Relaxed crystal structures

BaZr5O11 (P21/c), relaxed in r2SCAN:
{"group": "P2_1/c", "cell": {"a": 8.019, "b": 15.039, "c": 10.819, "beta": 129.73}, "sites": [["Ba", "4e", 0.0902, 0.0712, 0.2982], ["Zr", "4e", 0.0165, 0.6629, 0.6565], ["Zr", "4e", 0.2499, 0.1779, 0.6933], ["Zr", "4e", 0.2847, 0.6635, 0.0528], ["Zr", "4e", 0.4507, 0.5067, 0.7158], ["Zr", "4e", 0.511, 0.1733, 0.0742], ["O", "4e", 0.0126, 0.6055, 0.8395], ["O", "4e", 0.0127, 0.7424, 0.0139], ["O", "4e", 0.1945, 0.5624, 0.6789], ["O", "4e", 0.2416, 0.2378, 0.871], ["O", "4e", 0.2598, 0.089, 0.0251], ["O", "4e", 0.2539, 0.7385, 0.8728], ["O", "4e", 0.2964, 0.081, 0.5959], ["O", "4e", 0.2958, 0.5905, 0.2299], ["O", "4e", 0.4928, 0.2408, 0.2411], ["O", "4e", 0.5098, 0.1031, 0.9091], ["O", "4e", 0.5106, 0.5771, 0.115]]}

SrZr5O11 (P21/c), relaxed in r2SCAN:
{"group": "P2_1/c", "cell": {"a": 7.877, "b": 15.122, "c": 10.81, "beta": 129.41}, "sites": [["Sr", "4e", 0.1207, 0.0538, 0.3275], ["Zr", "4e", 0.0134, 0.6637, 0.6561], ["Zr", "4e", 0.2551, 0.1792, 0.6937], ["Zr", "4e", 0.2834, 0.6633, 0.0532], ["Zr", "4e", 0.445, 0.506, 0.7134], ["Zr", "4e", 0.522, 0.1703, 0.0762], ["O", "4e", 0.0105, 0.604, 0.8411], ["O", "4e", 0.0104, 0.743, 0.0129], ["O", "4e", 0.1895, 0.5587, 0.6855], ["O", "4e", 0.2474, 0.2349, 0.8724], ["O", "4e", 0.2644, 0.0894, 0.0268], ["O", "4e", 0.2529, 0.7359, 0.8733], ["O", "4e", 0.3028, 0.0814, 0.5984], ["O", "4e", 0.2859, 0.5889, 0.2271], ["O", "4e", 0.4983, 0.2392, 0.241], ["O", "4e", 0.5204, 0.1035, 0.9097], ["O", "4e", 0.5119, 0.5764, 0.1133]]}

SrTi5O11 (P21/c), relaxed in r2SCAN:
{"group": "P2_1/c", "cell": {"a": 7.483, "b": 13.937, "c": 9.942, "beta": 130.22}, "sites": [["Sr", "4e", 0.0623, 0.0785, 0.2677], ["Ti", "4e", 0.0148, 0.66, 0.6545], ["Ti", "4e", 0.247, 0.1769, 0.6908], ["Ti", "4e", 0.2876, 0.6604, 0.0512], ["Ti", "4e", 0.4639, 0.5085, 0.7242], ["Ti", "4e", 0.5052, 0.1742, 0.073], ["O", "4e", 0.013, 0.6007, 0.8396], ["O", "4e", 0.0054, 0.7486, 0.0052], ["O", "4e", 0.2022, 0.566, 0.6759], ["O", "4e", 0.2422, 0.2405, 0.8719], ["O", "4e", 0.2569, 0.0862, 0.0258], ["O", "4e", 0.2533, 0.7419, 0.8721], ["O", "4e", 0.2874, 0.0827, 0.5852], ["O", "4e", 0.2879, 0.5901, 0.2256], ["O", "4e", 0.4912, 0.2421, 0.2433], ["O", "4e", 0.5104, 0.0982, 0.9138], ["O", "4e", 0.5111, 0.5781, 0.11]]}

CaTi5O11 (P21/c), relaxed in r2SCAN:
{"group": "P2_1/c", "cell": {"a": 7.368, "b": 13.991, "c": 9.971, "beta": 129.9}, "sites": [["Ca", "4e", 0.1026, 0.0585, 0.311], ["Ti", "4e", 0.0087, 0.6633, 0.6543], ["Ti", "4e", 0.2545, 0.1795, 0.6933], ["Ti", "4e", 0.2841, 0.6601, 0.0517], ["Ti", "4e", 0.4492, 0.5083, 0.717], ["Ti", "4e", 0.5204, 0.1694, 0.0765], ["O", "4e", 0.0094, 0.5996, 0.8411], ["O", "4e", 0.0029, 0.7478, 0.0064], ["O", "4e", 0.1942, 0.5617, 0.6822], ["O", "4e", 0.2466, 0.2378, 0.8727], ["O", "4e", 0.2639, 0.0868, 0.0281], ["O", "4e", 0.2535, 0.7378, 0.873], ["O", "4e", 0.2976, 0.0832, 0.5919], ["O", "4e", 0.2753, 0.5893, 0.2233], ["O", "4e", 0.4978, 0.2405, 0.2449], ["O", "4e", 0.5231, 0.0989, 0.9164], ["O", "4e", 0.5123, 0.5778, 0.1104]]}
